Relaxed structures from a DFT study of interstitial H in amorphous InGaZnO4 of low density (4.75 g/cm³)

They can include metastable forms and reference structures, such as a clean host or a free molecule. Learned potentials proposed many of the starting structures, and made any amorphous part.

A periodic cell (Ga24HIn24O96Zn24, charge -1), relaxed in r2SCAN:
169
Lattice="13.9141 0 0 0 13.9141 0 0 0 13.9141" pbc="T T T"
O 11.967 2.24 0.087
O 6.265 9.028 0.143
O 3.6 5.859 0.277
O 11.046 8.764 0.26
Zn 2.286 9.883 0.315
Zn 4.803 1.423 0.379
O 6.812 1.539 0.544
O 6.616 12.287 0.522
In 7.287 7.207 0.559
In 11.08 10.885 0.648
O 4.061 13.577 0.618
In 13.284 8.429 0.813
O 0.271 5.741 0.905
O 1.452 8.307 0.968
O 8.978 10.872 1.034
O 13.093 10.505 1.153
Zn 9.342 4.851 1.326
Zn 2.13 6.521 1.402
O 11.277 4.407 1.469
O 4.841 3.189 1.553
Ga 5.215 12.599 1.648
O 8.956 6.666 1.751
Zn 5.416 9.06 1.842
Zn 10.383 7.926 1.983
O 11.097 0.492 2.055
Zn 6.66 2.688 2.109
O 2.164 10.967 2.115
Zn 12.749 5.555 2.152
In 11.588 2.496 2.357
O 12.253 7.496 2.419
O 7.993 4.161 2.544
O 6.276 7.336 2.452
O 5.04 10.93 2.688
O 3.852 8.485 2.8
In 0.223 11.217 2.781
O 10.856 11.659 2.759
Ga 9.152 10.888 2.855
Zn 4.073 4.103 3.037
O 2.847 5.677 3.078
Zn 7.564 6.052 3.223
O 9.595 9.169 3.262
Ga 3.299 10.165 3.3
O 13.494 13.089 3.34
Ga 11.613 13.192 3.339
O 5.65 13.406 3.289
O 13.356 2.469 3.412
O 7.019 2.026 3.912
O 10.126 2.632 3.94
O 12.534 5.256 4.046
In 4.69 6.972 3.965
Ga 6.125 11.778 4.037
Ga 8.404 3.256 4.118
O 7.938 11.522 4.056
O 5.612 5.099 4.18
Zn 12.623 7.187 4.394
O 3.917 2.833 4.551
Ga 1.828 5.835 4.646
O 0.721 7.305 4.61
O 13.867 10.207 4.557
In 13.659 0.835 4.766
In 5.321 1.218 4.753
Ga 13.26 3.793 4.793
O 8.49 6.696 4.751
O 11.668 0.094 4.989
O 2.798 9.832 5.009
In 9.515 8.386 5.144
O 1.089 4.267 5.196
Ga 1.167 8.974 5.199
O 5.498 11.051 5.595
O 8.214 4.135 5.688
O 3.366 6.153 5.663
O 11.463 8.012 5.658
O 1.454 1.11 5.761
In 10.721 1.786 5.762
Zn 2.23 2.811 5.792
O 4.312 13.698 5.794
O 5.75 7.477 5.867
O 12.598 2.579 6.012
In 4.691 4.342 5.959
Zn 8.372 11.463 6.019
Zn 13.868 11.421 6.172
In 7.372 6.068 6.324
O 8.185 9.499 6.329
O 1.603 12.191 6.498
O 5.737 2.046 6.803
In 6.005 9.351 6.755
Ga 5.349 12.56 6.779
O 7.125 12.855 6.829
Zn 2.571 13.815 6.766
O 9.092 1.496 6.919
O 9.81 12.346 6.86
O 1.124 9.117 7.037
Zn 3.966 7.208 7.145
In 7.54 2.936 7.2
Zn 12.017 8.964 7.164
O 12.436 10.866 7.154
O 3.325 3.457 7.284
In 2.746 10.624 7.253
O 6.104 4.817 7.468
O 4.084 9.075 7.594
O 8.565 6.79 7.923
In 8.668 13.673 8.014
Ga 4.369 2.213 8.125
O 4.204 11.941 8.051
Zn 8.56 8.751 8.264
In 10.957 11.513 8.38
O 3.436 0.697 8.485
O 10.333 9.383 8.478
O 6.81 9.479 8.708
O 8.606 3.729 8.753
Ga 0.682 9.129 8.832
O 4.118 6.604 8.934
O 12.882 8.576 8.899
Ga 8.644 5.528 9.248
O 1.566 10.739 9.198
O 7.772 0.801 9.618
O 5.183 2.96 9.64
O 9.849 12.832 9.593
In 5.28 5.123 9.663
H 12.767 5.778 9.75
O 6.187 12.246 9.755
In 4.234 13.208 9.775
Zn 3.666 8.16 9.895
O 1.643 8.132 10.038
Ga 11.485 9.097 9.978
Ga 5.931 10.437 9.977
Zn 8.149 2.586 10.144
O 7.133 5.735 10.32
O 4.148 10.007 10.41
O 11.627 10.877 10.386
O 9.764 5.289 10.688
Zn 11.584 5.923 10.716
Ga 2.438 10.738 10.815
Ga 7.108 13.451 10.798
O 5.482 0.398 11.249
O 10.951 7.848 11.151
Ga 5.468 2.257 11.344
O 3.025 12.45 11.293
In 10.103 11.918 11.435
O 4.482 5.068 11.638
O 7.197 2.992 11.728
O 6.402 10.078 11.723
Ga 1.08 8.161 11.792
O 3.974 7.946 11.99
In 8.197 5.348 12.1
O 1.541 6.326 12.146
O 8.085 12.6 12.087
O 1.607 9.885 12.247
O 9.403 10.144 12.328
Ga 3.365 6.279 12.414
O 12.324 5.033 12.519
Ga 10.035 8.429 12.61
Ga 4.93 9.376 12.591
O 13.413 7.773 12.704
O 4.429 2.542 12.792
O 8.625 7.3 12.866
Ga 13.838 5.941 13.032
Zn 3.755 12.464 13.031
O 11.229 12.444 13.164
O 9.187 0.888 13.31
In 7.609 10.742 13.319
Zn 8.178 2.505 13.367
O 9.461 4.035 13.404
Ga 11.352 3.896 13.529
O 3.992 10.608 13.621
In 4.976 4.371 13.667
O 6.846 5.289 13.739
In 11.049 0.418 13.894
Zn 7.705 13.745 13.887

A periodic cell (Ga24HIn24O96Zn24, charge -1), relaxed in HSE06:
169
Lattice="13.9141 0 0 0 13.9141 0 0 0 13.9141" pbc="T T T"
O 11.98 2.229 0.062
O 11.039 8.802 0.248
O 6.278 9.024 0.152
O 3.584 5.833 0.274
Zn 2.269 9.86 0.32
Zn 4.795 1.435 0.377
O 6.81 1.543 0.543
In 7.289 7.2 0.55
O 6.619 12.281 0.528
O 4.069 13.574 0.618
In 11.089 10.907 0.653
In 13.276 8.445 0.817
O 0.276 5.678 0.903
O 1.431 8.286 0.982
O 8.988 10.895 1.02
O 13.089 10.509 1.177
Zn 9.351 4.846 1.318
Zn 2.107 6.483 1.404
O 4.842 3.203 1.549
O 11.282 4.377 1.46
O 8.963 6.665 1.73
Ga 5.224 12.61 1.653
Zn 5.453 9.064 1.87
O 11.137 0.495 2.036
Zn 10.379 7.946 1.964
Zn 6.657 2.691 2.109
Zn 12.741 5.548 2.147
O 2.16 10.95 2.119
In 11.6 2.488 2.354
O 6.29 7.323 2.444
O 12.249 7.489 2.395
O 8.006 4.158 2.544
O 5.046 10.943 2.696
O 10.852 11.682 2.749
O 3.892 8.494 2.834
Ga 9.154 10.905 2.841
In 0.237 11.225 2.787
Zn 4.064 4.103 3.042
O 2.838 5.68 3.094
Zn 7.595 6.061 3.214
O 9.587 9.186 3.25
Ga 3.309 10.167 3.301
O 13.508 13.093 3.338
Ga 11.63 13.201 3.329
O 5.654 13.414 3.291
O 13.352 2.48 3.419
O 7.014 2.028 3.915
O 10.128 2.61 3.932
O 12.534 5.26 4.047
In 4.706 6.969 3.974
O 7.947 11.536 4.047
Ga 6.135 11.793 4.038
Ga 8.411 3.245 4.108
O 5.592 5.1 4.186
Zn 12.619 7.188 4.394
O 3.924 2.834 4.563
O 0.721 7.316 4.633
O 13.874 10.221 4.555
Ga 1.831 5.85 4.662
In 13.667 0.85 4.751
In 5.323 1.234 4.77
Ga 13.26 3.806 4.802
O 8.489 6.704 4.758
O 11.688 0.112 4.972
O 2.781 9.864 4.999
In 9.502 8.399 5.122
O 1.085 4.281 5.204
Ga 1.17 8.99 5.203
O 11.442 8.034 5.639
O 5.538 11.068 5.602
O 8.219 4.134 5.67
O 3.372 6.164 5.67
O 1.449 1.11 5.751
In 10.732 1.787 5.756
Zn 2.222 2.818 5.8
O 4.335 13.707 5.799
O 5.768 7.485 5.862
O 12.59 2.593 6.009
In 4.681 4.357 5.961
Zn 8.37 11.476 6.025
Zn 13.867 11.412 6.185
In 7.374 6.067 6.319
O 8.192 9.501 6.32
O 1.596 12.188 6.539
In 6.013 9.356 6.746
O 5.755 2.042 6.818
Ga 5.361 12.566 6.79
Zn 2.576 13.812 6.761
O 9.114 1.502 6.92
O 9.817 12.343 6.878
O 7.136 12.855 6.872
O 1.131 9.125 7.04
In 7.551 2.939 7.175
Zn 3.976 7.224 7.154
Zn 11.989 8.969 7.167
O 12.43 10.868 7.17
O 3.336 3.455 7.279
In 2.743 10.631 7.276
O 6.104 4.821 7.443
O 4.094 9.099 7.546
O 8.544 6.778 7.927
O 4.194 11.964 8.046
In 8.698 13.681 8.016
Ga 4.378 2.219 8.128
Zn 8.552 8.744 8.258
In 10.966 11.516 8.393
O 3.447 0.706 8.492
O 10.322 9.392 8.488
O 8.583 3.72 8.744
O 6.803 9.491 8.699
Ga 0.674 9.113 8.828
O 4.134 6.609 8.94
O 12.873 8.574 8.895
Ga 8.624 5.511 9.242
O 1.56 10.713 9.211
O 7.786 0.771 9.617
O 5.17 2.98 9.643
O 9.889 12.848 9.598
In 5.272 5.126 9.676
H 12.742 5.747 9.698
O 6.145 12.229 9.786
In 4.213 13.209 9.778
Zn 3.639 8.125 9.943
O 1.616 8.113 10.046
Ga 11.48 9.097 9.974
Ga 5.912 10.418 9.983
Zn 8.162 2.557 10.132
O 7.125 5.718 10.325
O 4.131 9.981 10.398
O 11.618 10.871 10.392
O 9.747 5.287 10.676
Zn 11.578 5.909 10.706
Ga 2.433 10.722 10.822
Ga 7.088 13.44 10.79
O 5.473 0.41 11.22
O 10.958 7.856 11.157
Ga 5.469 2.261 11.335
O 3.02 12.434 11.293
In 10.102 11.919 11.432
O 4.466 5.071 11.638
O 7.203 2.969 11.711
O 6.382 10.074 11.734
Ga 1.054 8.146 11.796
O 3.975 7.934 12.017
In 8.206 5.363 12.095
O 8.08 12.608 12.078
O 1.53 6.32 12.151
O 1.592 9.865 12.246
O 9.376 10.149 12.3
Ga 3.348 6.268 12.423
O 12.334 5.011 12.511
Ga 10.029 8.447 12.6
Ga 4.935 9.36 12.617
O 13.41 7.75 12.735
O 4.44 2.553 12.787
O 8.632 7.303 12.869
Ga 13.838 5.918 13.045
Zn 3.729 12.445 13.045
O 11.228 12.447 13.159
O 9.202 0.882 13.344
Zn 8.183 2.492 13.345
In 7.608 10.755 13.307
O 9.466 4.035 13.394
Ga 11.355 3.879 13.517
O 3.974 10.587 13.619
In 4.973 4.374 13.661
O 6.835 5.303 13.709
In 11.068 0.419 13.88
Zn 7.708 13.747 13.902

A periodic cell (Ga24HIn24O96Zn24, charge -1), relaxed in r2SCAN:
169
Lattice="13.9141 0 0 0 13.9141 0 0 0 13.9141" pbc="T T T"
In 11.057 0.328 0.041
O 11.958 2.162 0.136
Zn 7.71 13.767 0.063
O 3.723 5.954 0.241
O 11.033 8.713 0.196
O 6.37 9.113 0.174
Zn 2.283 9.882 0.287
Zn 4.75 1.395 0.368
O 6.747 1.545 0.542
In 7.287 7.214 0.539
O 6.639 12.305 0.591
O 4.025 13.554 0.608
In 13.342 8.155 0.723
In 11.196 10.814 0.653
O 1.518 8.261 0.861
O 0.133 5.894 1.002
O 9.088 10.973 0.987
O 13.168 10.309 1.095
Zn 9.263 4.828 1.31
Zn 2.166 6.51 1.347
O 11.178 4.308 1.523
O 4.794 3.143 1.584
Ga 5.175 12.584 1.645
O 8.939 6.653 1.722
Zn 5.468 9.079 1.87
Zn 10.365 7.917 1.954
O 11.1 0.401 2.113
Zn 6.629 2.661 2.134
O 2.16 10.941 2.094
Zn 12.605 5.511 2.206
In 11.555 2.416 2.407
O 6.277 7.335 2.435
O 12.191 7.483 2.43
O 7.96 4.134 2.565
O 5.044 10.927 2.692
In 0.203 11.125 2.734
O 3.869 8.482 2.775
Ga 9.186 10.911 2.816
O 10.955 11.549 2.803
O 2.831 5.661 3.033
Zn 4.044 4.092 3.053
Zn 7.544 6.034 3.209
O 9.487 9.156 3.188
Ga 3.297 10.151 3.281
O 13.534 13.018 3.349
O 5.622 13.41 3.278
O 13.34 2.437 3.434
Ga 11.659 13.111 3.384
O 7.01 2.002 3.927
In 4.684 6.969 3.945
O 10.101 2.554 3.978
O 7.969 11.56 4.017
Ga 6.147 11.793 4.019
Ga 8.4 3.229 4.13
O 12.459 5.231 4.11
O 5.598 5.095 4.163
Zn 12.597 7.184 4.383
O 13.834 10.172 4.538
O 3.902 2.829 4.562
Ga 1.808 5.825 4.602
O 0.697 7.29 4.597
O 8.482 6.688 4.724
In 13.693 0.796 4.763
In 5.302 1.212 4.751
Ga 13.232 3.769 4.811
O 11.717 0.032 5.028
O 2.786 9.814 4.986
In 9.482 8.4 5.085
O 1.067 4.265 5.179
Ga 1.155 8.96 5.177
O 3.351 6.147 5.621
O 11.425 8.037 5.634
O 5.519 11.055 5.576
O 8.203 4.134 5.684
O 1.463 1.12 5.776
In 10.737 1.718 5.789
Zn 2.216 2.828 5.801
O 4.307 13.697 5.794
O 5.745 7.473 5.858
O 12.596 2.549 6.04
In 4.691 4.341 5.951
Zn 8.377 11.475 5.991
Zn 13.864 11.405 6.118
In 7.378 6.073 6.308
O 8.174 9.511 6.306
O 1.597 12.196 6.437
In 5.991 9.352 6.746
O 5.725 2.059 6.799
Ga 5.357 12.561 6.763
O 7.133 12.869 6.795
Zn 2.569 13.807 6.769
O 9.093 1.485 6.941
O 9.814 12.352 6.851
O 1.096 9.152 7.005
Zn 3.951 7.193 7.111
Zn 11.979 8.97 7.145
In 7.542 2.926 7.192
In 2.732 10.639 7.228
O 12.511 10.842 7.23
O 3.319 3.478 7.287
O 6.108 4.825 7.454
O 4.059 9.067 7.56
O 8.595 6.814 7.889
O 4.195 11.954 8.022
In 8.649 13.661 8.025
Ga 4.353 2.216 8.116
Zn 8.547 8.781 8.235
In 10.985 11.552 8.363
O 3.417 0.705 8.481
O 10.323 9.419 8.469
O 8.608 3.747 8.737
O 6.8 9.51 8.705
Ga 0.608 9.237 8.779
O 4.111 6.608 8.909
O 12.859 8.499 8.895
Ga 8.657 5.55 9.211
O 1.497 10.845 9.152
O 7.782 0.815 9.625
O 5.169 2.971 9.623
In 5.302 5.131 9.598
O 9.887 12.862 9.583
O 6.206 12.31 9.695
Zn 3.702 8.238 9.781
In 4.219 13.21 9.763
O 1.653 8.278 9.933
Ga 11.488 9.141 9.941
Ga 5.919 10.501 9.957
Zn 8.147 2.599 10.125
O 7.146 5.782 10.253
O 4.122 10.093 10.271
O 11.655 10.9 10.377
O 9.736 5.271 10.679
Ga 2.411 10.737 10.751
Ga 7.088 13.483 10.813
O 5.459 0.427 11.242
O 10.947 7.939 11.172
Ga 5.431 2.294 11.338
O 2.991 12.454 11.271
Zn 11.264 6.097 11.4
In 10.124 11.947 11.426
O 7.185 3.009 11.712
O 4.762 5.039 11.664
O 2.168 6.501 11.666
Ga 1.122 8.108 11.697
O 6.371 10.346 11.741
O 4.455 8.027 11.843
H 1.641 5.68 11.859
In 8.062 5.288 12.065
O 8.125 12.696 12.099
O 1.674 9.82 12.206
O 9.336 10.165 12.23
Ga 3.853 6.438 12.387
O 13.59 7.42 12.589
Ga 9.934 8.486 12.613
O 12.106 4.998 12.65
Ga 5.047 9.5 12.671
O 4.385 2.536 12.794
O 8.598 7.261 12.805
Zn 3.705 12.472 13.003
Ga 0.018 5.444 13.077
O 11.282 12.391 13.158
In 7.659 10.849 13.33
Zn 8.115 2.476 13.372
O 9.361 4.002 13.398
O 9.198 0.911 13.479
Ga 11.212 3.754 13.597
In 4.971 4.316 13.731
O 4.005 10.646 13.666
O 6.836 5.274 13.789

A periodic cell (Ga24HIn24O96Zn24, charge -1), relaxed in HSE06:
169
Lattice="13.9141 0 0 0 13.9141 0 0 0 13.9141" pbc="T T T"
In 11.059 0.332 0.026
O 11.949 2.156 0.115
Zn 7.708 13.77 0.07
O 3.702 5.928 0.238
O 11.006 8.735 0.186
O 6.383 9.108 0.188
Zn 2.265 9.862 0.285
Zn 4.747 1.408 0.371
O 6.751 1.549 0.55
In 7.286 7.205 0.536
In 11.198 10.814 0.647
O 6.644 12.299 0.592
O 4.04 13.553 0.611
In 13.353 8.127 0.71
O 1.512 8.251 0.899
O 0.131 5.868 0.986
O 9.09 10.971 0.979
O 13.152 10.293 1.111
Zn 9.274 4.826 1.318
Zn 2.123 6.459 1.334
O 11.178 4.281 1.525
O 4.797 3.161 1.579
O 8.941 6.654 1.71
Ga 5.19 12.597 1.653
Zn 10.365 7.932 1.939
Zn 5.501 9.084 1.897
O 11.121 0.409 2.092
Zn 6.626 2.671 2.136
O 2.154 10.934 2.096
Zn 12.608 5.503 2.194
In 11.559 2.41 2.404
O 6.288 7.322 2.429
O 12.191 7.475 2.407
O 7.969 4.135 2.573
O 5.049 10.943 2.7
In 0.204 11.12 2.725
O 3.913 8.498 2.819
Ga 9.191 10.918 2.806
O 10.947 11.573 2.783
O 2.821 5.663 3.049
Zn 4.034 4.093 3.058
Zn 7.57 6.047 3.208
O 9.498 9.168 3.192
Ga 3.301 10.159 3.278
O 13.543 13.019 3.323
O 5.634 13.417 3.283
O 13.331 2.444 3.437
Ga 11.672 13.12 3.362
O 7.006 2.005 3.931
O 10.101 2.537 3.974
In 4.697 6.968 3.956
O 7.977 11.564 4.011
Ga 6.157 11.805 4.021
Ga 8.405 3.22 4.127
O 12.466 5.232 4.103
O 5.579 5.099 4.175
Zn 12.593 7.184 4.374
O 13.839 10.189 4.531
O 3.914 2.832 4.574
Ga 1.811 5.839 4.616
O 0.699 7.302 4.625
In 13.709 0.798 4.726
O 8.479 6.695 4.741
In 5.308 1.229 4.769
Ga 13.235 3.779 4.817
O 11.741 0.054 4.998
O 2.766 9.851 4.973
In 9.475 8.404 5.076
O 1.067 4.276 5.182
Ga 1.156 8.978 5.176
O 3.355 6.159 5.63
O 11.41 8.047 5.621
O 5.563 11.073 5.587
O 1.461 1.116 5.749
O 8.203 4.132 5.675
In 10.755 1.722 5.78
Zn 2.21 2.831 5.804
O 4.335 13.707 5.8
O 5.762 7.482 5.857
O 12.589 2.571 6.041
In 4.68 4.359 5.955
Zn 8.375 11.484 6
Zn 13.866 11.389 6.135
In 7.376 6.071 6.312
O 8.183 9.509 6.301
O 1.59 12.197 6.472
In 5.997 9.357 6.74
O 5.748 2.056 6.818
Ga 5.372 12.568 6.778
O 7.147 12.868 6.842
Zn 2.575 13.808 6.758
O 9.122 1.491 6.936
O 9.825 12.344 6.868
O 1.091 9.177 7.003
Zn 3.956 7.214 7.12
Zn 11.956 8.966 7.149
In 7.558 2.926 7.176
In 2.73 10.651 7.248
O 12.498 10.838 7.239
O 3.329 3.473 7.279
O 6.103 4.83 7.438
O 4.065 9.094 7.51
O 8.577 6.798 7.9
O 4.185 11.98 8.018
In 8.689 13.67 8.023
Ga 4.364 2.224 8.119
Zn 8.54 8.772 8.235
In 10.991 11.545 8.376
O 3.429 0.716 8.485
O 10.313 9.42 8.48
O 8.595 3.734 8.733
O 6.793 9.52 8.697
Ga 0.598 9.237 8.774
O 4.128 6.616 8.913
O 12.85 8.5 8.894
Ga 8.648 5.531 9.214
O 1.491 10.835 9.163
O 7.805 0.787 9.622
O 5.157 2.992 9.626
In 5.297 5.137 9.611
O 9.924 12.869 9.587
O 6.165 12.292 9.725
Zn 3.666 8.2 9.838
In 4.205 13.218 9.765
O 1.622 8.276 9.935
Ga 11.48 9.132 9.943
Ga 5.901 10.481 9.965
Zn 8.163 2.571 10.121
O 7.143 5.755 10.261
O 4.107 10.065 10.259
O 11.642 10.886 10.384
O 9.729 5.269 10.677
Ga 2.411 10.731 10.754
Ga 7.077 13.471 10.799
O 5.463 0.443 11.21
O 10.93 7.932 11.168
Ga 5.435 2.302 11.329
O 3 12.444 11.272
Zn 11.276 6.087 11.386
In 10.122 11.944 11.423
O 7.193 2.994 11.699
O 4.74 5.043 11.661
O 2.164 6.53 11.658
Ga 1.087 8.114 11.699
O 6.363 10.327 11.749
H 1.637 5.706 11.809
O 4.458 8.015 11.877
In 8.072 5.296 12.068
O 8.118 12.691 12.085
O 1.667 9.818 12.202
O 9.321 10.169 12.216
Ga 3.828 6.43 12.396
O 13.57 7.449 12.595
Ga 9.922 8.492 12.604
O 12.084 4.997 12.661
Ga 5.057 9.483 12.697
O 4.402 2.542 12.791
O 8.591 7.263 12.807
Zn 3.688 12.45 13.022
Ga 0.055 5.336 13.053
O 11.269 12.393 13.159
In 7.659 10.856 13.321
Zn 8.118 2.463 13.356
O 9.352 3.999 13.407
O 9.203 0.898 13.477
Ga 11.205 3.749 13.591
In 4.963 4.32 13.721
O 3.994 10.624 13.666
O 6.818 5.288 13.763

A periodic cell (Ga24HIn24O96Zn24, charge -1), relaxed in r2SCAN:
169
Lattice="13.9141 0 0 0 13.9141 0 0 0 13.9141" pbc="T T T"
O 6.27 9.029 0.13
O 11.032 8.868 0.237
Zn 7.687 13.74 0.168
H 13.716 2.273 0.279
O 3.604 5.889 0.292
Zn 2.271 9.906 0.311
Zn 4.739 1.426 0.375
O 6.705 1.561 0.527
In 7.3 7.204 0.512
O 13.157 2.98 0.616
In 11.113 11.035 0.616
O 6.56 12.277 0.55
O 3.992 13.573 0.613
In 13.256 8.424 0.807
O 1.433 8.329 0.931
O 0.275 5.83 0.964
O 8.984 10.887 0.987
Zn 9.357 4.813 1.197
O 13.091 10.508 1.168
O 11.231 4.301 1.376
Zn 2.147 6.571 1.439
O 4.792 3.204 1.567
Ga 5.137 12.59 1.649
O 8.989 6.655 1.681
O 11.511 0.634 1.796
Zn 5.439 9.049 1.845
Zn 10.359 7.978 1.941
Zn 6.639 2.712 2.083
Zn 12.679 5.491 2.091
O 2.168 10.956 2.125
O 6.305 7.329 2.432
O 12.204 7.45 2.378
In 11.79 2.57 2.45
O 8.006 4.173 2.49
O 5.026 10.914 2.689
O 10.83 11.829 2.668
O 3.859 8.459 2.783
Ga 9.173 10.96 2.807
In 0.23 11.204 2.798
Zn 4.039 4.096 3.06
O 2.83 5.675 3.096
Zn 7.64 6.061 3.157
O 9.662 9.253 3.243
Ga 11.7 13.338 3.169
Ga 3.298 10.133 3.301
O 5.612 13.407 3.276
O 13.558 13.073 3.401
O 13.49 2.456 3.597
O 7.009 2.052 3.892
O 10.151 2.615 3.894
O 12.53 5.187 4.009
In 4.717 6.958 3.954
O 7.941 11.541 4.025
Ga 6.125 11.785 4.013
Ga 8.433 3.259 4.054
O 5.608 5.083 4.193
Zn 12.595 7.129 4.347
O 3.88 2.833 4.581
O 0.691 7.288 4.595
O 13.843 10.184 4.567
In 5.314 1.235 4.744
Ga 1.828 5.842 4.67
O 8.509 6.731 4.705
O 11.653 0.172 4.869
In 13.685 0.786 4.864
Ga 13.276 3.803 4.911
O 2.775 9.802 5.003
In 9.531 8.423 5.104
Ga 1.142 8.948 5.2
O 1.083 4.324 5.341
O 8.258 4.142 5.637
O 11.467 7.983 5.64
O 5.499 11.059 5.574
In 10.706 1.815 5.746
O 3.378 6.171 5.664
O 5.77 7.491 5.846
O 4.314 13.715 5.797
O 1.427 1.132 5.918
Zn 2.216 2.828 5.86
In 4.685 4.349 5.97
Zn 8.387 11.486 5.987
O 12.536 2.641 6.135
Zn 13.857 11.396 6.166
In 7.384 6.069 6.261
O 8.203 9.518 6.31
O 1.592 12.18 6.493
In 6.019 9.364 6.733
O 5.743 2.059 6.795
Ga 5.348 12.561 6.766
O 7.128 12.839 6.832
Zn 2.587 13.794 6.803
O 9.076 1.488 6.902
O 9.825 12.351 6.851
O 1.122 9.068 7.042
In 7.555 2.954 7.148
Zn 3.985 7.223 7.137
Zn 12.009 8.926 7.16
In 2.731 10.607 7.25
O 12.479 10.812 7.222
O 3.346 3.481 7.329
O 6.133 4.83 7.446
O 4.099 9.088 7.57
O 8.555 6.797 7.888
O 4.179 11.958 8.03
In 8.664 13.673 8.014
Ga 4.393 2.216 8.135
Zn 8.553 8.757 8.238
In 10.956 11.51 8.374
O 3.448 0.71 8.501
O 10.337 9.363 8.473
O 8.597 3.732 8.734
O 6.811 9.494 8.695
Ga 0.657 9.087 8.828
O 4.127 6.611 8.928
O 12.867 8.455 8.92
Ga 8.622 5.534 9.205
O 1.531 10.702 9.189
O 7.752 0.786 9.618
O 9.868 12.844 9.576
O 5.208 2.965 9.651
In 5.277 5.123 9.658
O 6.171 12.252 9.765
In 4.224 13.204 9.774
Zn 3.65 8.152 9.899
O 1.617 8.09 10.043
Ga 11.491 9.111 9.963
Ga 5.91 10.439 9.963
Zn 8.094 2.584 10.107
O 7.142 5.713 10.317
O 4.119 10.007 10.36
O 11.627 10.876 10.382
O 9.775 5.295 10.622
Ga 2.416 10.726 10.8
Ga 7.078 13.463 10.824
O 10.968 7.909 11.208
O 5.444 0.402 11.257
O 2.994 12.44 11.274
Ga 5.45 2.259 11.368
Zn 11.297 6.041 11.393
In 10.117 11.981 11.44
O 4.496 5.086 11.643
O 7.199 2.961 11.737
O 6.361 10.121 11.723
Ga 1.073 8.14 11.807
O 3.963 7.969 11.989
In 8.184 5.259 12.087
O 1.558 6.301 12.148
O 8.095 12.687 12.119
O 1.581 9.873 12.234
O 9.325 10.182 12.225
Ga 3.386 6.295 12.427
O 12.396 4.958 12.499
Ga 9.972 8.527 12.637
Ga 4.93 9.383 12.615
O 13.392 7.697 12.693
O 4.372 2.561 12.786
O 8.664 7.263 12.82
Zn 3.723 12.474 13.01
Ga 13.904 5.894 13.097
O 11.203 12.576 13.13
O 9.5 3.993 13.307
In 7.591 10.814 13.293
Zn 8.2 2.457 13.377
Ga 11.57 3.542 13.492
In 11.178 0.742 13.563
O 3.973 10.622 13.616
In 4.958 4.37 13.688
O 6.83 5.29 13.722
O 9.166 0.889 13.774
